Relaxed structures: amorphous Si61N39 at 2.290 g/cm³

A learned potential made each cell by melting and quenching, and DFT then relaxed it at 0 K.

A cell of the glass, at a fixed density (N38Si60), relaxed in r2SCAN+rVV10:
98
Lattice="11.7152 0 0 0 11.7152 0 0 0 11.7152" pbc="T T T"
Si 5.929 0.816 0.127
N 10.946 10.672 0.184
Si 8.295 1.228 0.361
Si 3.005 4.652 0.758
N 10.253 8.132 0.946
N 1.294 8.808 0.929
Si 2.16 2.255 1.075
Si 5.364 4.373 1.064
N 2.482 6.284 1.095
N 7.573 7.207 1.176
Si 8.597 8.607 1.212
Si 11.438 9.399 1.231
Si 4.789 9.289 1.541
Si 4.602 2.109 1.584
N 4.984 7.573 1.827
Si 2.566 9.108 2.103
Si 6.402 6.842 2.432
Si 3.414 7.02 2.387
Si 9.457 1.314 2.495
N 5.962 5.157 2.534
Si 0.204 1.626 2.566
N 8.561 9.455 2.781
N 11.384 10.062 2.816
N 5.274 10.202 2.906
Si 9.79 10.733 3.178
N 2.456 10.16 3.526
N 3.611 6.017 3.777
Si 4.931 4.816 3.937
Si 4.523 2.499 3.957
N 6.839 7.43 4.033
Si 4.127 10.521 4.028
Si 0.827 10.395 4.116
Si 7.833 8.855 4.287
Si 8.697 2.525 4.568
Si 0.605 1.013 4.814
N 9.934 10.892 4.891
Si 2.46 2.508 5.203
Si 3.021 6.676 5.315
N 0.409 9.217 5.343
Si 6.445 2.068 5.465
N 5.702 5.231 5.485
Si 6.011 6.934 5.538
N 6.96 9.775 5.524
Si 9.911 0.79 5.577
N 9.041 8.471 5.569
N 4.413 7.665 5.788
Si 10.434 9.466 5.786
Si 5.597 10.726 6
Si 2.089 4.718 6.272
N 5.927 0.66 6.444
Si 1.408 8.234 6.39
Si 5.784 4.04 6.809
Si 7.778 8.82 6.789
N 6.882 7.353 7.016
N 9.401 0.544 7.229
Si 3.526 3.146 7.196
Si 4.225 8.411 7.339
N 0.263 7.465 7.525
N 10.579 9.773 7.454
N 5.129 9.87 7.462
N 2.57 8.839 7.611
Si 8.479 1.924 7.868
Si 1.059 5.961 7.974
Si 6.386 0.945 8.159
Si 9.456 10.833 8.166
N 8.113 9.608 8.331
N 6.328 4.875 8.373
Si 6.291 6.638 8.504
N 4.621 7.164 8.525
Si 11.18 8.613 8.57
Si 5.326 10.776 8.944
Si 3.138 6.491 9.183
Si 2.988 2.38 9.325
Si 2.238 9.211 9.344
N 0.574 9.598 9.514
N 9.991 8.029 9.709
N 10.004 11.226 9.716
Si 8.333 8.629 9.785
Si 5.22 2.055 9.899
Si 6.506 3.954 9.906
N 7.238 7.242 9.896
Si 8.54 2.652 10.117
Si 0.427 5.154 10.087
Si 2.686 4.449 10.233
N 2.557 7.738 10.267
Si 3.38 10.991 10.274
Si 11.643 10.988 10.33
Si 9.942 4.417 10.555
Si 1.733 0.915 10.68
N 0.249 6.566 11.141
N 9.248 5.835 11.203
Si 10.406 7.199 11.206
Si 5.377 10.32 11.258
Si 9.31 10.968 11.286
N 6.396 4.967 11.402
Si 7.52 6.295 11.385
N 8.304 9.509 11.371
Si 1.67 7.361 11.713

A cell of the glass, at a fixed density (N40Si62), relaxed in r2SCAN+rVV10:
102
Lattice="11.8616 0 0 0 11.8616 0 0 0 11.8616" pbc="T T T"
Si 6.779 2.421 0.009
Si 5.935 5.258 0.116
N 4.189 4.893 0.171
Si 2.897 9.906 0.288
N 8.051 11.247 0.29
Si 9.701 6.229 0.534
Si 11.708 0.637 0.784
Si 3.35 3.528 0.818
N 7.008 3.991 0.764
Si 6.111 7.555 0.884
Si 6.466 11.497 0.952
N 10.129 1.328 1.225
Si 3.843 7.984 1.232
N 6.524 1.35 1.403
Si 0.003 6.468 1.45
Si 8.534 4.421 1.583
Si 9.353 8.426 1.726
N 2.244 4.158 2.028
N 4.376 2.886 2.089
N 0.797 0.298 2.218
Si 1.522 10.503 2.277
N 6.228 10.477 2.344
Si 10.035 2.637 2.375
Si 11.687 8.594 2.528
Si 7.154 8.947 2.684
Si 5.64 1.982 2.793
N 11.743 3.017 2.768
Si 0.757 4.591 2.768
Si 3.205 3.415 3.219
N 8.334 4.903 3.29
Si 0.773 1.6 3.421
Si 9.402 6.232 3.619
N 4.843 0.727 3.764
Si 5.332 10.911 3.81
N 2.352 2.112 3.934
N 9.33 2.382 4.013
N 6.389 2.978 4.134
N 11.845 8.147 4.213
Si 8.041 3.532 4.357
Si 3.005 10.272 4.384
N 3.814 4.281 4.544
N 1.196 5.274 4.461
N 11.786 1.04 4.842
Si 3.528 1.21 4.889
N 10.44 5.826 4.97
Si 0.16 6.589 5.017
Si 6.73 9.583 5.168
Si 5.192 3.545 5.315
Si 10.314 1.835 5.403
N 2.52 8.928 5.363
N 2.559 11.728 5.365
Si 0.771 8.935 5.532
Si 2.464 4.757 5.572
Si 0.919 0.148 5.978
N 8.411 4.097 5.963
N 4.33 2.189 6.136
N 0.231 10.425 6.206
N 10.992 3.262 6.274
Si 10.019 4.714 6.265
N 5.821 4.726 6.423
N 0.842 7.41 6.445
N 3.236 6.021 6.505
Si 2.618 7.644 6.608
N 2.033 3.56 6.851
Si 7.337 4.466 7.236
Si 9.194 0.37 7.334
Si 9.316 8.683 7.28
N 0.817 1.169 7.428
Si 0.463 2.925 7.353
Si 7.448 10.148 7.385
Si 4.582 5.475 7.453
Si 10.874 10.405 7.53
Si 3.476 2.745 7.602
N 7.77 5.939 8.085
Si 9.497 6.35 8.058
N 5.07 6.83 8.414
N 7.25 3.238 8.529
N 4.384 4.001 8.451
Si 3.949 8.233 8.599
N 3.2 1.536 8.854
Si 1.566 0.769 8.987
Si 8.62 2.279 9.206
Si 6.617 6.559 9.27
Si 5.587 9.918 9.32
Si 0.525 10.452 9.363
Si 5.799 3.71 9.473
Si 11.204 3.348 9.568
Si 10.73 5.685 10.141
N 6.256 5.192 10.273
Si 1.974 8.722 10.277
Si 3.934 1.615 10.496
Si 7 8.482 10.638
N 5.449 2.529 10.692
N 8.174 1.891 10.909
Si 0.981 2.002 10.979
Si 0.946 6.645 11.081
Si 10.845 10.98 11.06
Si 4.649 11.261 11.171
N 2.69 2.461 11.467
Si 8.849 9.739 11.676
Si 9.152 0.691 11.755
Si 3.171 6.271 11.818

A cell of the glass, at a fixed density (N38Si60), relaxed in r2SCAN+rVV10:
98
Lattice="11.7152 0 0 0 11.7152 0 0 0 11.7152" pbc="T T T"
Si 2.802 11.199 0.197
N 2.997 9.511 0.715
Si 10.122 4.559 0.824
Si 0.802 1.57 1.025
Si 0.728 4.575 0.978
Si 7.42 0.659 1.279
N 10.804 1.229 1.282
N 6.071 1.825 1.306
N 6.54 10.835 1.298
N 1.957 0.364 1.388
N 1.148 3.054 1.836
Si 4.15 4.586 1.798
Si 6.085 5.942 2.183
Si 2.215 5.834 2.334
Si 3.005 9.051 2.413
N 8.362 0.916 2.724
N 3.851 3.067 2.694
N 4.321 0.241 2.839
Si 9.985 1.609 2.819
Si 5.051 1.846 2.77
Si 5.524 10.677 2.766
N 2.444 7.477 2.918
N 4.697 9.148 2.887
Si 2.613 0.088 2.971
Si 2.18 2.965 3.221
Si 9.654 4.024 3.193
N 2.08 10.212 3.384
Si 5.452 7.797 3.705
Si 7.696 5.325 3.775
N 1.985 1.383 3.906
Si 7.333 0.843 4.149
N 6.548 11.04 4.122
N 6.086 2.064 4.161
N 10.841 1.04 4.269
Si 1.61 4.812 4.53
Si 2.492 7.118 4.678
N 6.675 8.515 4.715
Si 1.228 9.843 4.88
Si 8.004 7.43 4.951
Si 0.78 1.122 5.081
N 11.294 9.35 5.088
Si 11.019 4.483 5.21
Si 6.102 10.08 5.512
N 8.218 1.08 5.59
Si 10.112 8.134 5.576
N 2.148 8.537 5.561
Si 9.876 0.661 5.664
Si 5.672 2.827 5.692
Si 3.704 4.189 5.731
Si 4.554 6.47 5.71
Si 6.587 5.017 5.827
N 4.506 10.044 5.912
N 1.167 11.326 5.867
Si 10.286 10.196 6.331
Si 3.402 9.08 6.649
Si 0 2.675 6.666
Si 10.105 6.14 6.801
N 6.88 10.741 6.995
Si 7.391 0.671 7.056
N 10.487 1.501 7.088
N 5.993 1.739 7.095
N 4.381 7.585 7.112
Si 7.731 6.551 7.16
Si 1.002 11.033 7.617
N 2.353 9.898 7.909
N 10.989 10.661 7.884
Si 3.419 3.626 7.98
Si 5.747 7.901 8.199
Si 10.144 0.445 8.448
Si 4.876 1.484 8.43
Si 5.92 10.34 8.432
N 8.386 0.706 8.538
Si 1.105 3.836 8.483
N 4.514 11.495 8.614
Si 10.821 5.198 8.772
Si 3.206 10.489 9.291
Si 4.754 4.795 9.481
Si 0.845 0.654 9.844
Si 7.494 0.566 10.021
N 10.767 0.717 10.027
N 6.135 1.84 10.025
N 6.685 10.767 10.033
Si 6.711 3.706 10.1
Si 9.099 4.155 10.065
Si 5.264 6.939 10.308
N 2.025 11.207 10.369
Si 1.573 3.5 10.744
N 1.06 1.885 11.073
Si 9.255 6.279 11.125
Si 4.087 8.91 11.081
N 9.793 3.207 11.376
Si 3.869 3.696 11.351
N 8.35 0.812 11.512
Si 9.982 1.479 11.453
Si 5.691 10.533 11.485
N 4.412 0.089 11.554
Si 5.06 1.693 11.566
Si 6.947 5.84 11.635

A cell of the glass, at a fixed density (N40Si62), relaxed in r2SCAN+rVV10:
102
Lattice="11.8616 0 0 0 11.8616 0 0 0 11.8616" pbc="T T T"
Si 3.838 8.838 0.159
Si 5.915 7.699 0.423
N 5.65 11.774 0.636
Si 11.779 4.556 0.849
Si 0.832 2.439 1.074
Si 3.775 5.414 1.36
Si 5.696 4.113 1.517
Si 10.717 1.208 1.558
Si 9.898 3.56 2.047
Si 2.306 11.356 1.969
Si 5.237 0.366 2.113
Si 2.702 8.995 2.23
Si 1.499 5.393 2.406
Si 5.866 6.345 2.433
N 3.796 11.723 2.876
Si 0.864 1.082 2.951
N 6.097 1.314 3.221
Si 1.246 7.476 3.364
N 4.058 9.043 3.38
Si 8.018 4.8 3.475
Si 5.793 3.022 3.6
Si 4.121 10.56 4.128
Si 4.79 7.668 4.191
Si 10.572 3.798 4.308
N 7.344 3.46 4.424
Si 0.962 4.288 4.502
N 5.804 10.734 4.51
Si 6.204 0.522 4.765
Si 1.673 2.119 4.979
Si 9.456 5.828 5.208
Si 2.784 7.201 5.18
Si 11.685 7.794 5.28
Si 4.136 2.572 5.357
N 9.911 2.554 5.379
N 7.726 0.808 5.488
N 9.92 7.557 5.464
N 5.772 8.146 5.616
N 3.184 10.609 5.629
N 4.865 1.037 5.747
Si 8.15 2.49 5.681
N 0.375 9.347 5.92
Si 6.287 9.781 5.854
N 7.996 9.87 5.899
N 10.273 11.609 6.102
Si 2.154 9.261 6.224
N 0.706 1.429 6.308
Si 10.795 1.392 6.352
Si 0.642 5.727 6.378
Si 8.564 11.431 6.4
Si 8.93 8.579 6.568
N 6.176 5.408 6.715
Si 4.135 11.639 6.696
N 9.194 5.122 6.792
Si 4.696 4.347 6.924
Si 11.254 10.408 6.916
Si 6.13 7.126 7.002
Si 2.896 5.842 7.112
N 5.54 10.649 7.23
N 7.532 3 7.282
N 7.791 7.577 7.438
Si 7.633 4.728 7.457
N 10.003 9.427 7.667
Si 1.37 0.798 7.819
Si 10.637 5.247 7.833
N 3.122 0.548 7.872
N 10.26 1.639 7.964
N 0.459 11.152 8.097
N 8.092 11.611 8.079
Si 2.216 8.645 8.551
Si 6.462 11.305 8.561
N 10.325 6.737 8.71
Si 4.104 7.251 8.657
N 5.773 1.012 8.921
Si 7.147 2.211 8.878
Si 8.59 6.97 8.902
N 1.03 2.028 8.996
N 11.121 4.182 9.134
N 7.758 5.433 9.081
Si 9.193 0.807 9.178
Si 11.192 2.45 9.152
Si 4.903 3.922 9.231
Si 4.072 1.117 9.266
Si 0.009 7.412 9.315
Si 9.832 9.58 9.427
Si 0.77 10.223 9.608
N 3.669 2.763 9.661
N 8.499 8.462 9.91
N 11.395 8.985 9.933
N 6.196 10.346 10.077
N 9.776 11.179 10.094
Si 1.989 2.919 10.152
Si 6.994 4.354 10.347
Si 0.415 4.938 10.301
N 10.375 1.694 10.438
N 3.632 0.017 10.544
Si 7.024 8.956 10.632
N 0.707 11.407 10.9
Si 4.143 6.718 11.061
Si 10.905 0.23 11.152
Si 4.892 10.888 11.286
Si 2.195 0.267 11.544
N 1.904 1.99 11.637

A cell of the glass, at a fixed density (N38Si60), relaxed in r2SCAN+rVV10:
98
Lattice="11.7152 0 0 0 11.7152 0 0 0 11.7152" pbc="T T T"
N 2.768 2.711 0.091
Si 7.617 3.734 0.613
Si 11.022 0.918 0.699
Si 5.811 2.364 0.699
N 1.648 8.986 0.843
N 10.439 8.95 0.889
N 5.519 6.541 1.038
N 2.81 5.942 1.099
N 8.395 7.067 1.167
Si 0.202 9.974 1.195
Si 4.913 10.727 1.447
N 0.108 5.557 1.686
Si 3.12 9.044 1.813
Si 2.736 2.959 1.858
Si 4.046 6.788 1.927
Si 6.886 7.077 1.978
Si 1.715 5.071 2.142
Si 9.665 7.957 2.107
Si 6.308 9.285 2.557
Si 4.964 2.509 2.811
Si 10.614 6.002 2.934
Si 0.159 11.698 2.92
Si 8.209 4.682 2.952
Si 2.311 1.18 3.235
Si 4.478 0.315 3.425
N 7.033 6.022 3.367
N 4.235 6.06 3.529
Si 6.929 2.944 4.154
Si 2.661 5.518 4.209
Si 2.764 9.34 4.186
Si 7.524 10.365 4.151
Si 5.695 6.226 4.474
Si 9.856 8.812 4.555
Si 5.127 9.274 4.64
Si 3.045 3.189 4.863
Si 7.701 0.791 5.023
Si 11.17 10.831 5.09
Si 10.995 6.79 5.232
Si 1.599 7.369 5.162
N 5.658 7.756 5.317
N 8.232 9.231 5.263
Si 5.344 3.658 5.793
Si 1.816 10.789 5.856
Si 5.694 11.394 5.857
N 5.68 5.405 6.058
Si 2.299 1.467 6.394
Si 9.533 0.109 6.607
Si 2.961 8.218 6.831
Si 5.754 7.046 6.873
Si 7.674 9.391 6.917
Si 4.632 1.623 6.957
N 2.567 9.853 7.274
N 6.239 10.416 7.274
N 8.958 10.416 7.558
N 4.248 7.449 7.738
N 7.177 7.818 7.697
Si 0.214 3.765 8.434
Si 1.588 1.217 8.622
Si 10.26 1.238 8.706
N 0.095 0.351 8.949
Si 2.87 10.317 8.984
Si 5.923 10.456 8.999
N 10.456 2.939 9.15
N 2.928 0.303 9.267
Si 4.435 1.289 9.283
N 1.459 2.775 9.314
Si 8.928 10.501 9.275
N 4.405 9.594 9.433
Si 4.364 7.856 9.454
Si 7.387 7.955 9.457
N 7.39 9.701 9.676
N 5.746 0.253 9.84
N 9.104 0.449 9.76
N 1.492 9.676 9.846
N 10.372 9.742 9.892
N 5.884 7.198 10.03
Si 0.103 10.735 10.05
N 8.864 7.446 10.297
N 2.959 7.315 10.41
N 4.336 4.865 10.703
Si 4.249 3.08 10.929
Si 10.168 3.355 10.858
N 1.27 4.882 10.928
N 0.061 7.375 10.888
Si 1.582 8.312 10.919
Si 10.297 8.366 10.884
Si 1.313 3.104 11.001
Si 2.844 5.697 11.117
N 7.301 5.11 11.219
N 10.114 5.087 11.245
Si 5.744 5.867 11.164
Si 8.741 0.924 11.434
Si 8.679 6.122 11.398
Si 6.294 0.287 11.543
N 8.717 2.69 11.454
Si 11.669 5.785 11.644
N 11.52 2.514 11.686
N 0.143 11.264 11.7

A cell of the glass, at a fixed density (N40Si62), relaxed in r2SCAN+rVV10:
102
Lattice="11.8616 0 0 0 11.8616 0 0 0 11.8616" pbc="T T T"
Si 3.667 5.994 0.002
Si 5.768 11.131 0.001
Si 2.639 8.084 0.089
Si 6.195 4.535 0.193
Si 10.859 2.007 0.254
Si 5.118 1.581 0.531
Si 2.815 0.53 0.649
Si 1.546 5.089 0.555
N 8.989 6.4 0.568
Si 10.474 7.403 0.581
N 5.106 5.725 0.884
Si 0.44 0.567 1.501
N 7.272 4.147 1.452
Si 11.206 10.359 1.62
Si 10.932 3.851 1.914
Si 8.317 5.467 1.9
N 5.594 2.028 2.139
Si 5.44 6.106 2.538
Si 2.754 7.643 2.507
N 7.156 6.48 2.735
Si 6.467 3.365 2.799
N 9.571 4.639 2.802
Si 1.3 5.704 2.846
Si 11.424 7.288 2.788
Si 0.995 9.178 3.026
N 4.417 7.416 3.089
N 0.235 0.834 3.216
Si 4.449 1.258 3.188
N 5.29 4.584 3.358
Si 11.795 2.472 3.681
Si 9.8 10.226 3.709
N 7.616 2.886 4.01
Si 7.588 7.479 4.06
N 6.547 8.864 4.113
Si 9.132 3.751 4.246
Si 9.847 7.878 4.36
Si 4.85 8.533 4.428
N 1.087 10.236 4.449
Si 7.452 10.292 4.425
Si 11.704 11.457 4.404
N 4.308 2.395 4.521
N 10.301 2.536 4.531
N 3.877 9.857 4.532
Si 4.386 4.152 4.747
N 1.258 2.803 4.776
Si 1.949 4.418 4.785
Si 5.914 11.831 5.292
Si 7.373 1.735 5.354
Si 2.572 10.403 5.404
N 7.378 6.766 5.638
N 9.109 4.617 5.75
N 2.595 0.324 5.834
N 8.763 0.729 5.843
Si 4.078 1.226 5.82
N 11.679 0.58 5.866
Si 10.251 1.538 5.948
N 4.708 7.518 5.927
Si 1.292 1.486 5.991
Si 9.022 6.337 6.084
N 5.299 4.744 6.18
Si 5.928 6.382 6.487
Si 7.925 11.193 6.55
Si 3.138 7.648 6.676
N 7.228 2.738 6.796
Si 1.635 5.674 6.797
N 2.536 9.299 6.835
N 4.198 2.373 7.114
Si 5.653 3.372 7.197
Si 8.745 3.575 7.152
N 10.219 2.594 7.34
N 1.3 2.339 7.507
N 2.792 4.776 7.893
Si 2.819 2.993 8.009
N 6.43 6.555 8.208
Si 11.606 2.544 8.423
Si 9.578 6.003 8.388
N 8.5 4.587 8.486
N 3.271 7.525 8.462
Si 2.561 9.217 8.593
Si 8.373 10.196 8.658
N 5.733 3.847 8.835
Si 0.027 5.638 8.863
Si 3.408 5.937 8.944
Si 7.424 7.92 8.95
Si 6.93 5.067 9.091
N 0.052 3.964 9.441
N 8.843 7.022 9.545
Si 10.713 10.413 9.515
N 3.238 2.548 9.625
Si 11.513 0.78 10.004
Si 4.553 3.553 10.074
N 4 5.241 10.324
Si 2.028 1.698 10.649
N 7.033 8.186 10.715
N 7.03 5.332 10.781
Si 8.008 6.742 11.049
Si 7.597 9.839 10.998
Si 0.562 3.42 11.086
Si 0.605 6.862 11.142
N 5.33 3.104 11.519
Si 9.988 9.592 11.648
Si 3.67 10.319 11.692
